Relaxed structures: R-3m RbYS2(0001) on P-3m1 HfS2(0001)

6 cells of RbYS2(0001) on 8 of HfS2(0001), with [1-100] along [11-20]; the film is strained by +3.5% and +3.5% in the plane and −2.4% along its normal. The learned potential PET-MAD placed the film on the substrate, for up to three pairs of terminations. DFT then relaxed up to 6 Å on each side of the interface, with the rest of the substrate held and the rest of the film rigid, and the same atoms of each slab alone.

The interface (32 Hf, 18 Rb, 100 S and 18 Y atoms), relaxed in r2SCAN+rVV10:
168
Lattice="7.2596 0 0 0 12.5741 0 0 0 60.48" pbc="T T F"
S 1.813 1.04 7.63
S 5.443 1.04 7.63
S 3.628 4.183 7.63
S 7.258 4.183 7.63
S 1.813 7.327 7.63
S 5.443 7.327 7.63
S 3.628 10.47 7.63
S 7.258 10.47 7.63
Hf 1.81 3.13 9.066
Hf 5.439 3.13 9.066
Hf 3.624 6.273 9.066
Hf 7.254 6.273 9.066
Hf 1.81 9.417 9.066
Hf 5.439 9.417 9.066
Hf 3.624 12.56 9.066
Hf 7.254 12.56 9.066
S 3.626 2.088 10.501
S 7.256 2.088 10.501
S 1.812 5.232 10.501
S 5.441 5.232 10.501
S 3.626 8.375 10.501
S 7.256 8.375 10.501
S 1.812 11.519 10.501
S 5.441 11.519 10.501
S 1.815 1.048 13.511
S 5.445 1.048 13.511
S 0 4.191 13.511
S 3.63 4.191 13.511
S 1.815 7.335 13.511
S 5.445 7.335 13.511
S 0 10.478 13.511
S 3.63 10.478 13.511
Hf 0 0 14.947
Hf 3.63 0 14.947
Hf 1.815 3.143 14.947
Hf 5.445 3.143 14.947
Hf 0 6.287 14.947
Hf 3.63 6.287 14.947
Hf 1.815 9.431 14.947
Hf 5.445 9.431 14.947
S 0 2.096 16.383
S 3.63 2.096 16.383
S 1.815 5.239 16.383
S 5.445 5.239 16.383
S 0 8.383 16.383
S 3.63 8.383 16.383
S 1.815 11.526 16.383
S 5.445 11.526 16.383
S 1.815 1.048 19.397
S 5.445 1.048 19.397
S 0 4.191 19.397
S 3.63 4.191 19.397
S 1.815 7.335 19.397
S 5.445 7.335 19.397
S 0 10.478 19.397
S 3.63 10.478 19.397
Hf 0 0 20.833
Hf 3.63 0 20.833
Hf 1.815 3.143 20.833
Hf 5.445 3.143 20.833
Hf 0 6.287 20.833
Hf 3.63 6.287 20.833
Hf 1.815 9.431 20.833
Hf 5.445 9.431 20.833
S 0 2.096 22.268
S 3.63 2.096 22.268
S 1.815 5.239 22.268
S 5.445 5.239 22.268
S 0 8.383 22.268
S 3.63 8.383 22.268
S 1.815 11.526 22.268
S 5.445 11.526 22.268
S 1.83 1.001 25.232
S 5.45 1.026 25.243
S 0 4.179 25.234
S 3.645 4.189 25.238
S 1.83 7.315 25.272
S 5.456 7.331 25.281
S 0.004 10.429 25.278
S 3.65 10.442 25.283
Hf 1.828 3.112 26.625
Hf 5.445 3.136 26.675
Hf 0.004 6.262 26.684
Hf 3.653 6.274 26.707
Hf 1.834 9.404 26.7
Hf 5.451 9.417 26.748
Hf 0 12.549 26.662
Hf 3.653 12.56 26.69
S 0.005 2.086 28.101
S 3.627 2.092 28.129
S 1.829 5.186 28.118
S 1.826 11.536 28.14
S 5.463 5.217 28.152
S 0.025 8.353 28.188
S 3.629 8.361 28.186
S 5.465 11.531 28.163
Rb 1.387 1.933 31.097
Rb 1.121 6.207 31.145
Rb 1.13 10.269 31.126
S 2.415 4.056 33.241
S 2.417 12.402 33.243
S 6.113 1.942 33.257
S 6.08 6.143 33.312
S 2.401 8.233 33.266
S 6.083 10.316 33.306
Y 3.687 1.942 34.593
Y 3.662 6.135 34.613
Y 3.665 10.325 34.612
Y 0.004 4.031 34.653
Y 7.254 8.232 34.691
Y 0.005 12.426 34.653
S 1.255 1.942 36.07
S 4.844 4.029 36.065
S 1.243 6.127 36.091
S 4.834 8.23 36.087
S 1.244 10.332 36.092
S 4.845 12.43 36.065
Rb 6.069 1.942 38.355
Rb 2.439 4.038 38.355
Rb 6.069 6.134 38.355
Rb 2.439 8.229 38.355
Rb 6.069 10.325 38.355
Rb 2.439 12.421 38.355
S 3.649 1.942 40.65
S 0.019 4.038 40.65
S 3.649 6.134 40.65
S 0.019 8.229 40.65
S 3.649 10.325 40.65
S 0.019 12.421 40.65
Y 1.23 1.942 42.071
Y 4.86 4.038 42.071
Y 1.23 6.134 42.071
Y 4.86 8.229 42.071
Y 1.23 10.325 42.071
Y 4.86 12.421 42.071
S 6.069 1.941 43.492
S 2.44 4.037 43.492
S 6.069 6.133 43.492
S 2.44 8.228 43.492
S 6.069 10.324 43.492
S 2.44 12.42 43.492
Rb 3.649 1.942 45.787
Rb 0.02 4.038 45.787
Rb 3.649 6.134 45.787
Rb 0.02 8.229 45.787
Rb 3.649 10.325 45.787
Rb 0.02 12.421 45.787
S 1.206 1.941 48.066
S 4.878 4.038 48.067
S 1.206 6.133 48.066
S 4.878 8.229 48.067
S 1.206 10.324 48.066
S 4.878 12.421 48.067
Y 6.04 1.936 49.522
Y 2.462 4.035 49.463
Y 6.04 6.128 49.522
Y 2.462 8.226 49.463
Y 6.04 10.319 49.522
Y 2.462 12.417 49.463
S 3.633 1.941 50.884
S 0.04 4.036 50.921
S 3.633 6.132 50.884
S 0.04 8.227 50.921
S 3.633 10.323 50.884
S 0.04 12.418 50.921
Rb 1.258 1.938 52.918
Rb 1.258 6.13 52.918
Rb 1.258 10.321 52.918

The strained slab of R-3m RbYS2(0001) alone (18 Rb, 36 S and 18 Y atoms), relaxed in r2SCAN+rVV10:
72
Lattice="7.2596 0 0 0 12.5741 0 0 0 35.84" pbc="T T F"
Rb 1.197 1.937 7.105
Rb 1.2 6.131 7.106
Rb 1.2 10.316 7.106
S 2.423 4.033 9.049
S 2.423 12.415 9.049
S 6.085 1.938 9.092
S 6.086 6.129 9.092
S 2.424 8.224 9.051
S 6.086 10.32 9.092
Y 3.683 1.937 10.458
Y 7.254 4.033 10.518
Y 3.683 6.128 10.459
Y 7.254 8.224 10.519
Y 3.683 10.32 10.459
Y 7.254 12.415 10.518
S 1.253 1.938 11.909
S 4.84 4.033 11.905
S 1.253 6.129 11.91
S 4.841 8.225 11.906
S 1.253 10.321 11.91
S 4.84 12.416 11.905
Rb 6.072 1.939 14.205
Rb 2.443 4.034 14.205
Rb 6.072 6.13 14.205
Rb 2.443 8.226 14.205
Rb 6.072 10.321 14.205
Rb 2.443 12.417 14.205
S 3.652 1.938 16.5
S 0.022 4.034 16.5
S 3.652 6.13 16.5
S 0.022 8.226 16.5
S 3.652 10.321 16.5
S 0.022 12.417 16.5
Y 1.234 1.939 17.921
Y 4.863 4.035 17.921
Y 1.234 6.13 17.921
Y 4.863 8.226 17.921
Y 1.234 10.322 17.921
Y 4.863 12.417 17.921
S 6.073 1.938 19.342
S 2.443 4.033 19.342
S 6.073 6.129 19.342
S 2.443 8.225 19.342
S 6.073 10.32 19.342
S 2.443 12.416 19.342
Rb 3.652 1.939 21.637
Rb 0.023 4.034 21.637
Rb 3.652 6.13 21.637
Rb 0.023 8.226 21.637
Rb 3.652 10.321 21.637
Rb 0.023 12.417 21.637
S 1.209 1.938 23.916
S 4.882 4.034 23.917
S 1.209 6.129 23.916
S 4.882 8.226 23.917
S 1.209 10.32 23.916
S 4.882 12.417 23.917
Y 2.465 4.031 25.313
Y 2.465 8.222 25.313
Y 2.465 12.414 25.313
Y 6.043 1.932 25.372
Y 6.043 6.124 25.372
Y 6.043 10.315 25.372
S 3.636 1.937 26.734
S 3.636 6.128 26.734
S 3.636 10.32 26.734
S 0.043 4.032 26.771
S 0.043 8.223 26.771
S 0.043 12.415 26.771
Rb 1.261 1.935 28.768
Rb 1.261 6.126 28.768
Rb 1.261 10.317 28.768
